Relaxed structures from a DFT study of interstitial C at the coincidence interface of Al3Sc(111) with N-terminated TiN(111)

They can include metastable forms and reference structures, such as a clean host or a free molecule. Learned potentials proposed many of the starting structures, and made any amorphous part.

A slab (Al54CN48Sc18Ti36), relaxed in r2SCAN with the first 36 atoms held:
157
Lattice="8.6688 5.0049 0 -8.6688 5.0049 0 0 0 33.49" pbc="T T F"
Ti -2.889 1.67 12.505
Ti -0.014 1.67 12.505
Ti 2.89 1.67 12.505
Ti -7.231 4.176 12.472
Ti -4.341 4.185 12.505
Ti -1.452 4.176 12.472
Ti 1.438 4.185 12.505
Ti 4.328 4.176 12.472
Ti 7.217 4.185 12.505
Ti -2.904 6.675 12.505
Ti 0.001 6.675 12.505
Ti 2.876 6.675 12.505
N -1.452 2.543 13.804
N 4.328 2.543 13.804
N -8.645 4.993 13.804
N -5.816 4.993 13.804
N -2.866 4.993 13.804
N -0.037 4.993 13.804
N 2.913 4.993 13.804
N 5.742 4.993 13.804
N 1.438 7.548 13.804
N -4.341 2.508 13.945
N 1.438 2.508 13.945
N -1.451 7.513 13.945
Al -5.83 3.368 14.939
Al -2.852 3.368 14.939
Al -0.051 3.368 14.939
Al 2.928 3.368 14.939
Al 5.728 3.368 14.939
Al -7.231 5.793 14.939
Al -1.451 5.793 14.939
Al 4.328 5.793 14.939
Al 0.038 8.373 14.939
Sc -1.452 0.84 15.127
Sc -4.341 5.845 15.127
Sc 1.438 5.845 15.127
N -0.006 0.004 6.503
N -4.341 2.507 6.504
N -1.451 2.507 6.503
N 1.439 2.507 6.504
N 4.328 2.507 6.503
N -5.786 5.009 6.503
N -2.896 5.009 6.503
N -0.006 5.009 6.503
N 2.884 5.009 6.503
N 5.773 5.009 6.503
N -1.451 7.512 6.504
N 1.439 7.512 6.503
Ti -1.451 0.839 7.331
Ti 1.439 0.838 7.332
Ti -5.786 3.341 7.332
Ti -2.895 3.341 7.332
Ti -0.006 3.341 7.332
Ti 2.884 3.341 7.332
Ti 5.773 3.341 7.332
Ti -4.341 5.843 7.331
Ti -1.451 5.843 7.332
Ti 1.439 5.843 7.331
Ti 4.328 5.843 7.332
Ti -0.006 8.346 7.332
N -2.896 1.673 8.868
N -0.007 1.673 8.868
N 2.884 1.673 8.868
N -7.23 4.176 8.867
N -4.341 4.176 8.869
N -1.451 4.176 8.867
N 1.439 4.176 8.869
N 4.328 4.176 8.867
N 7.218 4.176 8.869
N -2.896 6.678 8.868
N -0.006 6.678 8.868
N 2.883 6.678 8.868
Ti -0.008 0.007 10.025
Ti -4.341 2.508 10.033
Ti -1.451 2.506 10.025
Ti 1.439 2.508 10.033
Ti 4.328 2.506 10.025
Ti -5.783 5.011 10.025
Ti -2.897 5.012 10.025
Ti -0.004 5.011 10.025
Ti 2.882 5.012 10.025
Ti 5.775 5.011 10.025
Ti -1.451 7.513 10.034
Ti 1.438 7.511 10.025
N -1.451 0.84 11.29
N 1.438 0.844 11.277
N -5.782 3.34 11.277
N -2.9 3.34 11.277
N -0.003 3.34 11.277
N 2.879 3.34 11.277
N 5.777 3.34 11.277
N -4.341 5.845 11.29
N -1.451 5.849 11.277
N 1.438 5.845 11.29
N 4.328 5.849 11.277
N -0.01 8.345 11.277
Al -2.907 1.682 17.402
Al 0.004 1.682 17.399
Al 2.876 1.681 17.404
Sc -7.231 4.178 17.384
Al -4.342 4.166 17.4
Sc -1.451 4.178 17.384
Al 1.439 4.166 17.399
Sc 4.329 4.178 17.384
Al 7.217 4.167 17.401
Al -2.886 6.687 17.399
Al -0.016 6.687 17.401
Al 2.89 6.686 17.402
Sc 1.447 2.51 19.747
Sc -1.452 7.519 19.749
Sc 4.317 7.515 19.747
Al -0.001 0.009 19.775
Al -1.452 2.514 19.768
Al 4.333 2.514 19.779
Al -5.791 5.012 19.778
Al -2.9 5.012 19.769
Al -0.004 5.012 19.77
Al 2.886 5.012 19.777
Al 5.765 5.014 19.776
Al 1.432 7.518 19.78
Al 1.44 0.84 22.139
Sc -1.454 0.857 22.139
Al -2.913 3.34 22.097
Al 0.005 3.34 22.097
Al 2.905 3.346 22.141
Al 5.787 3.355 22.14
Al -1.453 5.848 22.102
Al 4.321 5.846 22.14
Al -0.025 8.361 22.141
Al 2.858 8.351 22.14
Sc -4.33 5.845 22.159
Sc 1.422 5.845 22.159
Sc -1.455 4.138 24.409
Al -2.887 1.667 24.537
Al -0.022 1.668 24.534
Al -4.384 4.19 24.509
Al 1.475 4.191 24.51
Sc 4.348 4.185 24.494
Al 7.214 4.252 24.544
Sc 1.412 9.192 24.494
Al -5.744 6.664 24.58
Al -2.896 6.703 24.562
Al -0.01 6.702 24.565
Al 2.836 6.665 24.578
C -1.456 5.879 25.767
Sc -4.334 2.584 26.819
Sc 1.421 2.583 26.819
Al -2.929 5.037 26.945
Al 0.016 5.038 26.95
Al -0.036 0.147 26.997
Al -1.456 2.555 27.013
Al -5.796 5.089 27.004
Al 2.88 5.091 26.994
Al 5.789 5.15 27.005
Sc -1.456 7.652 26.952
Al 4.272 2.55 27.08
Al 1.485 7.556 27.081

A slab (Al54CN48Sc18Ti36), relaxed in r2SCAN with the first 36 atoms held:
157
Lattice="8.6688 5.0049 0 -8.6688 5.0049 0 0 0 33.49" pbc="T T F"
Ti -2.889 1.67 12.505
Ti -0.014 1.67 12.505
Ti 2.89 1.67 12.505
Ti -7.231 4.176 12.472
Ti -4.341 4.185 12.505
Ti -1.452 4.176 12.472
Ti 1.438 4.185 12.505
Ti 4.328 4.176 12.472
Ti 7.217 4.185 12.505
Ti -2.904 6.675 12.505
Ti 0.001 6.675 12.505
Ti 2.876 6.675 12.505
N -1.452 2.543 13.804
N 4.328 2.543 13.804
N -8.645 4.993 13.804
N -5.816 4.993 13.804
N -2.866 4.993 13.804
N -0.037 4.993 13.804
N 2.913 4.993 13.804
N 5.742 4.993 13.804
N 1.438 7.548 13.804
N -4.341 2.508 13.945
N 1.438 2.508 13.945
N -1.451 7.513 13.945
Al -5.83 3.368 14.939
Al -2.852 3.368 14.939
Al -0.051 3.368 14.939
Al 2.928 3.368 14.939
Al 5.728 3.368 14.939
Al -7.231 5.793 14.939
Al -1.451 5.793 14.939
Al 4.328 5.793 14.939
Al 0.038 8.373 14.939
Sc -1.452 0.84 15.127
Sc -4.341 5.845 15.127
Sc 1.438 5.845 15.127
N -0.006 0.004 6.503
N -4.341 2.507 6.504
N -1.451 2.507 6.502
N 1.439 2.507 6.504
N 4.328 2.507 6.503
N -5.786 5.009 6.503
N -2.896 5.009 6.503
N -0.006 5.009 6.503
N 2.884 5.009 6.503
N 5.773 5.009 6.503
N -1.451 7.512 6.504
N 1.439 7.512 6.503
Ti -1.451 0.839 7.33
Ti 1.439 0.839 7.332
Ti -5.785 3.341 7.332
Ti -2.895 3.341 7.332
Ti -0.006 3.341 7.332
Ti 2.884 3.341 7.332
Ti 5.773 3.341 7.332
Ti -4.341 5.844 7.33
Ti -1.451 5.843 7.332
Ti 1.439 5.844 7.33
Ti 4.328 5.843 7.332
Ti -0.006 8.346 7.332
N -2.896 1.673 8.868
N -0.007 1.673 8.868
N 2.884 1.673 8.868
N -7.23 4.176 8.867
N -4.341 4.176 8.868
N -1.451 4.176 8.866
N 1.439 4.176 8.868
N 4.328 4.176 8.867
N 7.218 4.176 8.868
N -2.896 6.678 8.868
N -0.006 6.678 8.868
N 2.883 6.678 8.868
Ti -0.008 0.007 10.025
Ti -4.341 2.508 10.033
Ti -1.451 2.506 10.025
Ti 1.439 2.508 10.033
Ti 4.329 2.506 10.025
Ti -5.783 5.011 10.025
Ti -2.897 5.012 10.024
Ti -0.004 5.011 10.025
Ti 2.882 5.012 10.025
Ti 5.775 5.011 10.025
Ti -1.451 7.513 10.033
Ti 1.439 7.511 10.025
N -1.451 0.84 11.29
N 1.438 0.844 11.277
N -5.782 3.34 11.277
N -2.9 3.34 11.277
N -0.003 3.34 11.276
N 2.879 3.34 11.277
N 5.777 3.34 11.277
N -4.341 5.845 11.29
N -1.451 5.849 11.277
N 1.438 5.845 11.29
N 4.328 5.849 11.277
N -0.01 8.345 11.277
Al -2.906 1.682 17.402
Al 0.003 1.683 17.399
Al 2.874 1.681 17.403
Sc -7.231 4.178 17.38
Al -4.34 4.164 17.398
Sc -1.452 4.177 17.394
Al 1.437 4.165 17.399
Sc 4.327 4.178 17.378
Al 7.217 4.166 17.4
Al -2.885 6.687 17.4
Al -0.017 6.686 17.401
Al 2.892 6.687 17.401
Sc -4.343 2.511 19.748
Sc 1.437 2.51 19.749
Sc -1.452 7.514 19.75
Al -0.007 0.01 19.767
Al -1.453 2.518 19.783
Al 4.329 2.51 19.767
Al -5.787 5.012 19.767
Al -2.889 5.008 19.781
Al -0.017 5.006 19.783
Al 2.88 5.011 19.766
Al 5.77 5.015 19.768
Al 1.435 7.516 19.768
Sc -1.454 0.839 22.133
Al 1.437 0.843 22.126
Al -5.789 3.347 22.125
Al 2.883 3.347 22.125
Al 5.771 3.346 22.127
Al -2.885 3.356 22.148
Al -0.023 3.355 22.148
Al -1.454 5.833 22.149
Al 4.325 5.849 22.128
Sc -4.347 5.852 22.131
Sc 1.439 5.853 22.132
Al -0.009 8.352 22.125
Al -0.015 1.661 24.512
Sc -7.233 4.186 24.455
Al -4.361 4.197 24.515
Al 1.451 4.198 24.515
Sc 4.324 4.184 24.457
Al 7.214 4.223 24.544
Al -5.76 6.668 24.539
Al -2.921 6.694 24.521
Al 0.01 6.695 24.519
Al 2.85 6.667 24.54
Al 5.774 6.665 24.515
Sc -1.453 4.181 24.648
Sc -4.327 2.53 26.821
Sc 1.413 2.532 26.819
Sc -1.458 7.503 26.827
Al -1.456 2.224 26.904
Al -3.144 5.159 26.913
Al 0.237 5.165 26.912
Al 4.289 2.541 27.018
Al -5.825 5.037 27.013
Al 2.915 5.039 27.008
Al 5.764 4.975 27.021
Al 1.469 7.549 27.018
Al -0.008 9.983 27.014
C -1.451 4.178 27.084
